Relaxed structures: Fd-3m C(100) on I41/a SrWO4(001)

5 cells of C(100) on 1 of SrWO4(001), with [031] along [100]; the film is strained by −3.9% and −3.9% in the plane and +0.8% along its normal. The learned potential PET-MAD placed the film on the substrate, for up to three pairs of terminations. DFT then relaxed up to 6 Å on each side of the interface, with the rest of the substrate held and the rest of the film rigid, and the same atoms of each slab alone.

The strained slab of Fd-3m C(100) alone (C80H10), relaxed in r2SCAN+rVV10:
90
Lattice="5.4062 0 0 0 5.4062 0 0 0 28" pbc="T T F"
C 0.808 2.822 6.721
C 4.729 0.867 6.944
C 3.497 1.48 6.925
C 3.669 4.074 6.933
C 2.436 4.685 6.935
C 2.566 0.575 7.637
C 0.328 1.751 7.58
C 3.582 2.777 7.65
C 1.445 3.796 7.591
C 4.601 4.978 7.642
C 1.423 1.136 8.477
C 0.337 4.416 8.481
C 4.688 2.313 8.59
C 2.477 3.239 8.592
C 3.583 0.074 8.675
C 0.883 0.072 9.405
C 4.134 1.18 9.49
C 1.945 2.199 9.457
C 5.226 3.35 9.458
C 3.035 4.372 9.489
C 5.218 0.618 10.352
C 3.039 1.694 10.371
C 0.884 2.774 10.359
C 4.128 3.858 10.37
C 1.952 4.932 10.353
C 2.503 0.613 11.258
C 0.341 1.694 11.258
C 3.585 2.775 11.258
C 1.422 3.857 11.258
C 4.666 4.938 11.258
C 3.585 0.072 12.155
C 1.422 1.153 12.155
C 4.666 2.235 12.155
C 2.503 3.316 12.155
C 0.341 4.397 12.155
C 0.882 0.072 13.052
C 4.125 1.153 13.052
C 1.963 2.235 13.052
C 5.207 3.316 13.052
C 3.044 4.397 13.052
C 5.207 0.613 13.95
C 3.044 1.694 13.95
C 0.882 2.775 13.95
C 4.125 3.857 13.95
C 1.963 4.938 13.95
C 2.503 0.613 14.847
C 0.341 1.694 14.847
C 3.585 2.775 14.847
C 1.422 3.857 14.847
C 4.666 4.938 14.847
C 3.585 0.072 15.744
C 1.422 1.153 15.744
C 4.666 2.235 15.744
C 2.503 3.316 15.744
C 0.341 4.397 15.744
C 0.882 0.072 16.638
C 4.126 1.153 16.638
C 1.964 2.234 16.638
C 5.207 3.316 16.638
C 3.045 4.397 16.638
C 5.207 0.612 17.533
C 3.045 1.694 17.533
C 0.882 2.775 17.533
C 4.126 3.856 17.533
C 1.963 4.937 17.533
C 2.506 0.611 18.425
C 0.343 1.693 18.425
C 3.587 2.774 18.425
C 1.425 3.855 18.425
C 4.668 4.936 18.425
C 3.588 0.07 19.331
C 1.425 1.151 19.331
C 4.669 2.232 19.331
C 2.507 3.313 19.331
C 0.344 4.394 19.331
C 0.756 0.134 20.175
C 4 1.215 20.175
C 1.838 2.296 20.175
C 5.081 3.378 20.175
C 2.919 4.459 20.175
H 5.262 0.588 20.411
H 3.099 1.67 20.411
H 0.937 2.751 20.411
H 4.181 3.832 20.411
H 2.018 4.913 20.411
H 4.3 1.069 21.219
H 2.137 2.15 21.219
H 5.381 3.231 21.219
H 3.219 4.312 21.219
H 1.056 5.393 21.219
